Computed properties of Sn2LaCP (P4mm)

This crystal was modelled from Mg2LaCP (P4mm; itself a randomly generated crystal) by replacing Mg by Sn.

How was it computed?
The geometry is from PBE (VASP, 520 eV cutoff) under symmetry constraints. Values from the machine-learned potential PET-OMAD-S follow a separate relaxation.

Computing times, on virtual CPUs of a shared server
Method | k-points | One run
PBE (VASP) | 9×9×6 | 2.4 min on 1 CPU
PET-OMAD-S | n/a | under 1 s on 1 CPU
One run is the wall time to compute the 5-atom cell from scratch, at fixed geometry with those k-points, plus any analysis of its bands, orbitals and charges, which differs between methods.

The cell's proportions changed by 25% as it relaxed. A machine-learned potential finds that this structure, once disturbed, distorts and gains at least 182 meV per atom. The density of states is a broadened average over interpolated bands, and can be 20% or more from the value at the Fermi level itself. The formation energy's elemental references include diamond-cubic C and orthorhombic P.

Where are the atoms?
The crystal is tetragonal (P4mm). Its primitive cell in JSON:
{"lattice_angstrom": [[4.683, 0.0, 0.0], [0.0, 4.683, 0.0], [0.0, 0.0, 5.2579]], "species": ["C", "Sn", "Sn", "P", "La"], "fractional": [[0.5, 0.5, 0.4492], [0.5, 0.0, 0.4847], [0.0, 0.5, 0.4847], [0.0, 0.0, 0.1738], [0.5, 0.5, 0.9727]]}

What is known of its stability?
At 0 K, PET-OMAD-S finds it unstable against strain. In PBE it is unstable against its elements.

What does the calculation predict?
Property | Method and value
Formation energy (eV/atom) | PBE gives 0.142, PET-OMAD-S gives 0.151
Volume per atom (Å³) | PBE gives 23.06, PET-OMAD-S gives 22.11
Density of states at E_F (states/eV per atom) | PBE gives 0.56

It has no band gap in PBE.